Relaxed surfaces of Ti3Os2Cd2 (I4/mmm)

Miller indices refer to the conventional cell with roughly a = 3.1 Å, c = 24.5 Å. A slab's termination, or an adsorbate's site, needn't be the most stable one. Unless it was free, the lattice is the bulk crystal's, which may come from another functional.

A (001) slab with H added as an adsorbate (Cd8HOs8Ti12, net moment 1.2 μB), relaxed in r2SCAN with the first 16 atoms held:
29
Lattice="6.1141 0 0 0 6.1141 0 0 0 25.0924" pbc="T T F"
Cd 0 0 6.177
Cd 3.057 0 6.177
Cd 0 3.057 6.177
Cd 3.057 3.057 6.177
Ti 1.529 1.529 8.204
Ti 4.586 1.529 8.204
Ti 1.529 4.586 8.204
Ti 4.586 4.586 8.204
Os 0 0 9.734
Os 3.057 0 9.734
Os 0 3.057 9.734
Os 3.057 3.057 9.734
Ti 1.529 1.529 11.296
Ti 4.586 1.529 11.296
Ti 1.529 4.586 11.296
Ti 4.586 4.586 11.296
Os 3.059 0 12.844
Os 6.112 0 12.844
Os 3.062 3.057 12.891
Os 6.109 3.057 12.891
Ti 1.529 1.521 14.329
Ti 1.529 4.593 14.329
Ti 4.586 1.408 14.469
Ti 4.586 4.706 14.469
Cd 0.004 3.057 16.374
Cd 3.053 3.057 16.374
Cd 0.041 0 16.685
Cd 3.016 0 16.685
H 1.529 0 17.946

A (001) slab with H added as an adsorbate (Cd8HOs8Ti12, net moment 0.1 μB), relaxed in r2SCAN with the first 16 atoms held:
29
Lattice="6.1141 0 0 0 6.1141 0 0 0 25.0924" pbc="T T F"
Cd 0 0 6.177
Cd 3.057 0 6.177
Cd 0 3.057 6.177
Cd 3.057 3.057 6.177
Ti 1.529 1.529 8.204
Ti 4.586 1.529 8.204
Ti 1.529 4.586 8.204
Ti 4.586 4.586 8.204
Os 0 0 9.734
Os 3.057 0 9.734
Os 0 3.057 9.734
Os 3.057 3.057 9.734
Ti 1.529 1.529 11.296
Ti 4.586 1.529 11.296
Ti 1.529 4.586 11.296
Ti 4.586 4.586 11.296
Os 0.002 0.002 12.855
Os 3.056 0.002 12.859
Os 0.002 3.056 12.859
Os 3.055 3.055 12.863
Ti 4.613 1.516 14.353
Ti 1.516 4.613 14.353
Ti 4.574 4.574 14.384
Ti 1.535 1.535 14.461
Cd 3.123 3.123 16.365
Cd 6.06 3.088 16.374
Cd 3.088 6.06 16.374
Cd 6.07 6.07 16.384
H 1.702 1.702 16.532

A (001) slab with H added as an adsorbate (Cd8HOs8Ti12), relaxed in r2SCAN with the first 16 atoms held:
29
Lattice="6.1141 0 0 0 6.1141 0 0 0 25.0924" pbc="T T F"
Cd 0 0 6.177
Cd 3.057 0 6.177
Cd 0 3.057 6.177
Cd 3.057 3.057 6.177
Ti 1.529 1.529 8.204
Ti 4.586 1.529 8.204
Ti 1.529 4.586 8.204
Ti 4.586 4.586 8.204
Os 0 0 9.734
Os 3.057 0 9.734
Os 0 3.057 9.734
Os 3.057 3.057 9.734
Ti 1.529 1.529 11.296
Ti 4.586 1.529 11.296
Ti 1.529 4.586 11.296
Ti 4.586 4.586 11.296
Os 0.001 0.001 12.859
Os 3.056 0.001 12.859
Os 0.001 3.056 12.859
Os 3.056 3.056 12.859
Ti 4.586 1.529 14.355
Ti 1.529 4.586 14.355
Ti 4.586 4.586 14.384
Ti 1.529 1.529 14.456
Cd 3.103 3.103 16.375
Cd 6.068 3.103 16.375
Cd 3.103 6.068 16.375
Cd 6.068 6.068 16.375
H 1.529 1.529 16.538
